Relaxed crystal structures

Nd3B2N3 (Cmmm), relaxed in r2SCAN:
{"group": "Cmmm", "cell": {"a": 3.525, "b": 17.482, "c": 3.723}, "sites": [["Nd", "2a", 0, 0, 0], ["Nd", "4j", 0, 0.3508, 0.5], ["B", "4i", 0, 0.2234, 0], ["N", "2c", 0.5, 0, 0.5], ["N", "4i", 0, 0.1403, 0]]}

Zr4BN2 (R-3m), relaxed in r2SCAN:
{"group": "R-3m", "cell": {"a": 3.259, "c": 65.901}, "sites": [["Zr", "6c", 0, 0, 0.0263], ["Zr", "6c", 0, 0, 0.2674], ["Zr", "6c", 0, 0, 0.1072], ["Zr", "6c", 0, 0, 0.1873], ["B", "6c", 0, 0, 0.3329], ["N", "6c", 0, 0, 0.381], ["N", "6c", 0, 0, 0.4598]]}

Ta3BN2 (Immm), relaxed in r2SCAN:
{"group": "Immm", "cell": {"a": 3.157, "b": 4.405, "c": 9.606}, "sites": [["Ta", "2a", 0, 0, 0], ["Ta", "4i", 0, 0, 0.3436], ["B", "2d", 0.5, 0, 0.5], ["N", "4j", 0.5, 0, 0.17]]}
